Relaxed structures: LuH2Br

Sheets with different numbers of (0001) layers were taken from layered LuH2Br, stacked as in the bulk. Indices refer to the conventional cell of the ordered crystal (R-3m). Each sheet stands free in vacuum, and its atoms and in-plane lattice relaxed.

LuH2Br (R-3m), relaxed in HSE06+D3 (VASP):
{"group": "R-3m", "cell": {"a": 3.65, "c": 31.049}, "sites": [["Br", "6c", 0, 0, 0.2781], ["H", "6c", 0, 0, 0.1857], ["H", "6c", 0, 0, 0.4564], ["Lu", "6c", 0, 0, 0.1169]]}

LuH2Br (R-3m), relaxed in rVV10 (our DFT code):
{"group": "R-3m", "cell": {"a": 3.677, "c": 30.544}, "sites": [["Br", "6c", 0, 0, 0.2815], ["H", "6c", 0, 0, 0.1859], ["H", "6c", 0, 0, 0.4547], ["Lu", "6c", 0, 0, 0.1158]]}

LuH2Br (R-3m), relaxed in BEEF-vdW (VASP):
{"group": "R-3m", "cell": {"a": 3.694, "c": 31.754}, "sites": [["Br", "6c", 0, 0, 0.2772], ["H", "6c", 0, 0, 0.1851], ["H", "6c", 0, 0, 0.4562], ["Lu", "6c", 0, 0, 0.1175]]}

LuH2Br (R-3m), relaxed in r2SCAN+D4+SOC (our DFT code):
{"group": "R-3m", "cell": {"a": 3.628, "c": 30.734}, "sites": [["Br", "6c", 0, 0, 0.2791], ["H", "6c", 0, 0, 0.1857], ["H", "6c", 0, 0, 0.4559], ["Lu", "6c", 0, 0, 0.1167]]}

A sheet of LuH2Br (R-3m), 1 layer, relaxed in HSE06+D3 (VASP):
8
Lattice="3.6506 0 0 -1.8253 3.1615 0 0 0 20.0133" pbc="T T F"
Br 1.825 1.054 6.539
Lu 0 0 8.459
H 0 2.108 8.649
H 1.825 1.054 9.415
H 0 0 10.599
H 0 2.108 11.364
Lu 1.825 1.054 11.554
Br 0 0 13.474

A sheet of LuH2Br (R-3m), 1 layer, relaxed in rVV10 (our DFT code):
8
Lattice="3.6758 0 0 -1.8379 3.1834 0 0 0 20.0133" pbc="T T F"
Br 1.838 1.061 6.497
Lu 0 0 8.45
H 0 2.122 8.623
H 1.838 1.061 9.418
H 0 0 10.596
H 0 2.122 11.39
Lu 1.838 1.061 11.563
Br 0 0 13.516

A sheet of LuH2Br (R-3m), 1 layer, relaxed in r2SCAN+D3(BJ) (our DFT code):
8
Lattice="3.6323 0 0 -1.8161 3.1457 0 0 0 20.0133" pbc="T T F"
Br 1.816 1.049 6.55
Lu 0 0 8.469
H 0 2.097 8.65
H 1.816 1.049 9.42
H 0 0 10.593
H 0 2.097 11.363
Lu 1.816 1.049 11.545
Br 0 0 13.464

A sheet of LuH2Br (R-3m), 1 layer, relaxed in BEEF-vdW (VASP):
8
Lattice="3.6928 0 0 -1.8464 3.1981 0 0 0 20.0133" pbc="T T F"
Br 1.846 1.066 6.496
Lu 0 0 8.446
H 0 2.132 8.617
H 1.846 1.066 9.421
H 0 0 10.592
H 0 2.132 11.396
Lu 1.846 1.066 11.568
Br 0 0 13.517

A sheet of LuH2Br (R-3m), 1 layer, relaxed in r2SCAN+D4+SOC (our DFT code):
8
Lattice="3.6293 0 0 -1.8146 3.143 0 0 0 20.0133" pbc="T T F"
Br 1.815 1.048 6.549
Lu 0 0 8.47
H 0 2.095 8.65
H 1.815 1.048 9.421
H 0 0 10.592
H 0 2.095 11.363
Lu 1.815 1.048 11.543
Br 0 0 13.464

A sheet of LuH2Br (R-3m), 2 layers, relaxed in HSE06+D3 (VASP):
16
Lattice="3.6471 0 0 -1.8236 3.1585 0 0 0 30.1954" pbc="T T F"
Br 1.824 1.053 6.437
Lu 0 0 8.358
H 0 2.106 8.549
H 1.824 1.053 9.313
H 0 0 10.497
H 0 2.106 11.263
Lu 1.824 1.053 11.453
Br 0 0 13.37
Br 0 2.106 16.825
Lu 1.824 1.053 18.743
H 0 0 18.932
H 0 2.106 19.699
H 1.824 1.053 20.882
H 0 0 21.647
Lu 0 2.106 21.838
Br 1.824 1.053 23.758

A sheet of LuH2Br (R-3m), 2 layers, relaxed in rVV10 (our DFT code):
16
Lattice="3.6765 0 0 -1.8383 3.184 0 0 0 30.1954" pbc="T T F"
Br 1.838 1.061 6.502
Lu 0 0 8.456
H 0 2.123 8.628
H 1.838 1.061 9.423
H 0 0 10.6
H 0 2.123 11.398
Lu 1.838 1.061 11.568
Br 0 0 13.518
Br 0 2.123 16.677
Lu 1.838 1.061 18.628
H 0 0 18.797
H 0 2.123 19.595
H 1.838 1.061 20.773
H 0 0 21.568
Lu 0 2.123 21.74
Br 1.838 1.061 23.693

A sheet of LuH2Br (R-3m), 2 layers, relaxed in r2SCAN+D3(BJ) (our DFT code):
16
Lattice="3.6311 0 0 -1.8155 3.1446 0 0 0 30.1954" pbc="T T F"
Br 1.816 1.048 6.57
Lu 0 0 8.489
H 0 2.096 8.671
H 1.816 1.048 9.44
H 0 0 10.613
H 0 2.096 11.385
Lu 1.816 1.048 11.564
Br 0 0 13.479
Br 0 2.096 16.716
Lu 1.816 1.048 18.631
H 0 0 18.81
H 0 2.096 19.582
H 1.816 1.048 20.755
H 0 0 21.524
Lu 0 2.096 21.706
Br 1.816 1.048 23.625

A sheet of LuH2Br (R-3m), 2 layers, relaxed in BEEF-vdW (VASP):
16
Lattice="3.6934 0 0 -1.8467 3.1985 0 0 0 30.1954" pbc="T T F"
Br 1.847 1.066 6.271
Lu 0 0 8.22
H 0 2.132 8.392
H 1.847 1.066 9.197
H 0 0 10.367
H 0 2.132 11.173
Lu 1.847 1.066 11.344
Br 0 0 13.293
Br 0 2.132 16.902
Lu 1.847 1.066 18.851
H 0 0 19.022
H 0 2.132 19.829
H 1.847 1.066 20.998
H 0 0 21.804
Lu 0 2.132 21.975
Br 1.847 1.066 23.925

A sheet of LuH2Br (R-3m), 2 layers, relaxed in r2SCAN+D4+SOC (our DFT code):
16
Lattice="3.628 0 0 -1.814 3.1419 0 0 0 30.1954" pbc="T T F"
Br 1.814 1.047 6.515
Lu 0 0 8.436
H 0 2.095 8.616
H 1.814 1.047 9.387
H 0 0 10.558
H 0 2.095 11.33
Lu 1.814 1.047 11.508
Br 0 0 13.429
Br 0 2.095 16.767
Lu 1.814 1.047 18.687
H 0 0 18.865
H 0 2.095 19.638
H 1.814 1.047 20.809
H 0 0 21.579
Lu 0 2.095 21.759
Br 1.814 1.047 23.681
